Relaxed surfaces of WSc6N8 (Fm-3m)

Miller indices refer to the conventional cell with roughly a = 8.9 Å. A slab's termination, or an adsorbate's site, needn't be the most stable one. Unless it was free, the lattice is the bulk crystal's, which may come from another functional.

A (100) slab (24 N, 18 Sc and 3 W atoms), relaxed in r2SCAN with the first 15 atoms held:
45
Lattice="6.3097 0 0 0 6.3097 0 0 0 26.2479" pbc="T T F"
N 3.155 3.155 11.912
N 3.155 0 12.106
Sc 1.577 1.577 12.106
Sc 4.732 1.577 12.106
N 0 3.155 12.106
Sc 1.577 4.732 12.106
Sc 4.732 4.732 12.106
N 0 0 12.299
W 0 0 14.336
Sc 3.155 0 14.336
N 1.44 1.44 14.336
N 4.869 1.44 14.336
Sc 0 3.155 14.336
N 1.44 4.869 14.336
N 4.869 4.869 14.336
N 0 0 7.44
N 3.155 0 7.736
Sc 1.527 1.527 7.729
Sc 4.783 1.527 7.729
N 0 3.155 7.736
Sc 1.527 4.783 7.729
Sc 4.783 4.783 7.729
N 3.155 3.155 7.804
Sc 3.155 0 9.876
N 1.716 1.716 9.872
N 4.594 1.716 9.872
Sc 0 3.155 9.876
W 3.155 3.155 9.853
N 1.716 4.594 9.872
N 4.594 4.594 9.872
N 0 0 16.378
N 3.155 0 16.591
Sc 1.548 1.548 16.583
Sc 4.762 1.548 16.583
N 0 3.155 16.591
Sc 1.548 4.762 16.583
Sc 4.762 4.762 16.583
N 3.155 3.155 16.676
W 3.155 3.155 18.547
N 1.752 1.752 18.737
N 4.558 1.752 18.737
N 1.752 4.558 18.737
N 4.558 4.558 18.737
Sc 3.155 0 18.81
Sc 0 3.155 18.81

A (311) slab (64 N, 48 Sc and 8 W atoms), relaxed in r2SCAN:
120
Lattice="6.3097 0 0 0 20.9268 0 0 0 25.6618" pbc="T T F"
Sc 1.621 8.465 7.53
Sc 4.813 19.064 7.512
Sc 0.037 3.089 7.657
N 6.116 20.565 7.741
N 2.968 9.814 7.836
N 1.431 4.331 8.248
N 4.947 4.41 8.207
N 0.107 9.572 8.214
N 1.715 15.043 8.235
N 3.258 20.136 8.211
N 4.675 15.046 8.308
Sc 4.613 10.685 8.702
Sc 1.501 0.23 8.778
Sc 3.181 5.601 8.845
Sc 1.583 10.996 8.791
Sc 0.044 16.232 8.803
Sc 4.673 0.556 8.928
W 3.148 16.015 8.881
W 6.276 5.652 9.07
N 1.425 6.976 9.087
N 4.616 17.666 9.057
N 6.309 2.019 9.471
N 4.871 6.863 9.453
N 3.16 12.301 9.53
N 1.766 17.443 9.525
N 6.306 12.285 9.591
N 3.143 1.872 9.681
Sc 4.723 13.736 9.923
Sc 1.615 13.755 9.994
Sc 3.133 18.925 9.985
Sc 6.254 8.578 10.061
Sc 1.621 3.267 10.219
Sc 4.701 3.29 10.284
N 3.181 15.263 10.626
N 0.034 4.871 10.746
N 3.152 4.78 10.812
N 4.861 10.076 10.807
N 0.004 15.259 10.787
N 1.417 10.103 10.865
N 1.691 20.601 10.854
N 4.607 20.631 10.919
W 0.003 11.434 11.36
Sc 3.164 11.403 11.415
Sc 1.588 16.649 11.443
W 3.137 0.891 11.508
Sc 6.304 0.973 11.545
Sc 4.764 16.622 11.517
Sc 1.624 6.208 11.643
Sc 4.702 6.23 11.586
N 1.415 12.712 12.049
N 4.596 2.283 12.122
N 4.876 12.686 12.087
N 1.702 2.256 12.164
N 0.013 7.614 12.158
N 3.189 18.063 12.156
N 3.15 7.539 12.338
N 6.29 18.005 12.338
Sc 0.009 14.258 12.706
Sc 1.563 9.044 12.812
Sc 4.718 9.029 12.85
Sc 1.561 19.493 12.832
Sc 4.716 19.507 12.83
Sc 3.164 3.815 12.956
N 3.135 0.068 13.324
N 6.305 10.534 13.324
N 0.034 0.011 13.506
N 3.168 10.459 13.504
N 1.441 15.79 13.54
N 4.857 15.817 13.498
N 1.721 5.387 13.575
N 4.57 5.361 13.612
Sc 4.779 11.865 14.019
Sc 1.609 1.452 14.145
Sc 1.547 11.843 14.076
Sc 3.149 17.1 14.117
Sc 4.743 1.424 14.219
Sc 0.009 6.67 14.247
W 6.292 17.182 14.154
W 3.158 6.639 14.302
N 1.452 18.369 14.743
N 4.572 7.971 14.797
N 6.307 13.293 14.85
N 4.846 18.399 14.807
N 3.159 2.814 14.875
N 1.706 7.997 14.855
N 3.189 13.202 14.916
N 0.026 2.81 15.036
Sc 1.546 14.783 15.378
Sc 4.776 14.807 15.443
Sc 3.099 9.495 15.601
Sc 1.568 4.337 15.739
Sc 4.77 4.318 15.667
Sc 6.288 20.075 15.677
N 6.297 16.201 15.981
N 4.921 0.63 16.137
N 0.005 5.772 16.132
N 3.151 5.788 16.071
N 1.716 11.21 16.209
N 3.154 16.054 16.191
N 1.461 0.407 16.605
N 4.58 11.098 16.575
W 3.121 12.422 16.592
Sc 1.518 17.517 16.733
W 6.303 2.058 16.781
Sc 0.026 12.473 16.817
Sc 3.199 1.841 16.859
Sc 4.738 7.077 16.871
Sc 4.656 17.844 16.884
Sc 1.458 7.388 16.959
N 1.52 3.028 17.354
N 4.87 3.03 17.426
N 3.262 8.501 17.448
N 4.586 13.742 17.414
N 1.792 13.664 17.455
N 0.103 18.864 17.451
N 6.122 8.259 17.825
N 2.962 18.435 17.92
Sc 3.192 14.984 18.005
Sc 4.776 9.608 18.132
Sc 1.658 19.936 18.149

A (210) slab (48 N, 36 Sc and 6 W atoms), relaxed in r2SCAN with the first 30 atoms held:
90
Lattice="8.9232 0 0 -4.4616 9.9765 0 0 0 26.1343" pbc="T T F"
N 4.462 1.084 11.441
Sc 2.231 0.998 11.614
Sc 6.692 0.998 11.614
N -2.037 5.986 11.614
W 0 5.986 11.614
N 2.037 5.986 11.614
N 0 0.911 11.787
N 0 7.808 12.525
Sc 0 2.993 12.612
N 2.231 2.993 12.612
Sc 4.462 2.993 12.612
N 6.692 2.993 12.612
Sc -2.231 7.981 12.612
Sc 2.231 7.981 12.612
N 4.462 8.155 12.698
N 0 5.075 13.436
W 0 0 13.609
N 2.037 0 13.609
N 6.886 0 13.609
Sc -2.231 4.988 13.609
Sc 2.231 4.988 13.609
N 4.462 4.902 13.783
N 0 1.822 14.52
Sc 2.231 1.995 14.607
Sc 6.692 1.995 14.607
N -2.231 6.984 14.607
Sc 0 6.984 14.607
N 2.231 6.984 14.607
Sc 4.462 6.984 14.607
N 4.462 2.169 14.694
N 0 3.354 7.479
N -2.596 8.107 7.608
N 2.596 8.107 7.608
Sc 2.042 3.128 7.75
Sc 6.882 3.128 7.75
N 4.462 3.04 7.81
W 4.462 8.194 7.941
N 2.23 4.931 8.73
N 6.693 4.931 8.73
Sc 0 4.979 8.681
N 4.462 9.844 8.724
Sc -2.169 9.889 8.659
Sc 2.169 9.889 8.659
N 4.462 0.133 8.781
Sc 4.462 4.91 8.788
W 4.462 1.948 9.4
N 2.407 1.972 9.502
N 6.516 1.972 9.502
Sc -2.175 6.954 9.485
Sc 2.175 6.954 9.485
N 4.462 7.084 9.457
N 0 6.904 9.771
N 4.462 3.825 10.547
N -2.217 8.988 10.608
N 2.217 8.988 10.608
Sc 2.241 4.008 10.661
Sc 6.682 4.008 10.661
N 0 4.168 10.732
Sc 0 9.013 10.69
Sc 4.462 8.99 10.733
N 4.462 9.02 15.384
W 4.462 4.013 15.521
N 2.44 3.977 15.559
N 6.483 3.977 15.559
Sc -2.296 9.006 15.565
Sc 2.296 9.006 15.565
N 0 8.965 15.715
N 4.462 5.786 16.562
N 2.221 0.984 16.677
N 6.702 0.984 16.677
Sc 4.462 1.104 16.717
Sc 0 1.074 16.759
Sc -2.228 6.067 16.754
Sc 2.228 6.067 16.754
N 0 6.224 16.848
W 0 8.195 17.398
Sc 2.142 3.105 17.476
N 4.462 3.07 17.487
Sc 6.782 3.105 17.476
N -1.995 8.042 17.492
N 1.995 8.042 17.492
N 0 3.032 17.697
Sc 0 4.852 18.502
N 2.256 4.887 18.485
Sc 4.462 4.882 18.458
N 6.667 4.887 18.485
Sc -2.437 9.71 18.515
N 0 9.727 18.529
Sc 2.437 9.71 18.515
N 4.462 9.971 18.542

A (111) slab (32 N, 24 Sc and 4 W atoms), relaxed in r2SCAN:
60
Lattice="6.3097 0 0 0 10.9287 0 0 0 25.2037" pbc="T T F"
Sc 4.739 1.101 7.705
Sc 0.082 9.157 7.732
Sc 4.621 6.342 7.77
N 4.853 10.169 8.571
N 6.177 7.385 8.686
N 3.297 1.754 8.824
N 6.215 1.714 8.873
N 4.654 4.755 8.891
N 3.245 7.16 8.901
N 1.406 9.967 8.887
N 1.64 4.639 8.959
Sc 1.609 2.704 9.743
W 2.981 5.367 9.948
Sc 3.125 10.895 9.913
Sc 1.645 8.128 10.009
W 0.056 0.081 10.105
Sc 4.7 2.809 10.059
Sc 6.305 5.479 10.09
Sc 4.75 8.133 10.176
N 1.462 0.838 11.091
N 4.878 0.786 11.185
N 3.171 3.817 11.158
N 1.728 6.325 11.189
N 6.277 9.315 11.208
N 6.293 3.666 11.333
N 3.154 9.099 11.311
N 4.687 6.374 11.351
Sc 0.03 1.896 12.603
Sc 1.613 4.458 12.596
Sc 4.768 4.649 12.607
Sc 3.185 7.211 12.601
Sc 1.566 9.947 12.628
Sc 4.721 10.089 12.576
N 6.308 0.008 13.893
N 1.532 2.733 13.853
N 3.139 5.441 13.871
N 4.883 2.782 14.015
N 0.016 5.291 14.046
N 1.723 8.322 14.018
N 3.122 10.721 13.996
N 4.617 8.269 14.112
Sc 1.595 0.974 15.027
Sc 3.15 3.629 15.114
Sc 1.545 6.298 15.145
W 3.211 9.026 15.098
Sc 4.799 0.979 15.195
W 6.135 3.74 15.256
Sc 6.28 9.141 15.29
Sc 4.763 6.403 15.46
N 4.794 4.469 16.245
N 0.09 1.947 16.303
N 1.499 4.352 16.312
N 3.06 7.393 16.331
N 4.561 10.069 16.316
N 0.142 7.354 16.379
N 3.022 1.723 16.518
N 1.698 9.867 16.633
Sc 1.466 2.765 17.434
Sc 1.584 8.006 17.499
Sc 3.236 10.879 17.472
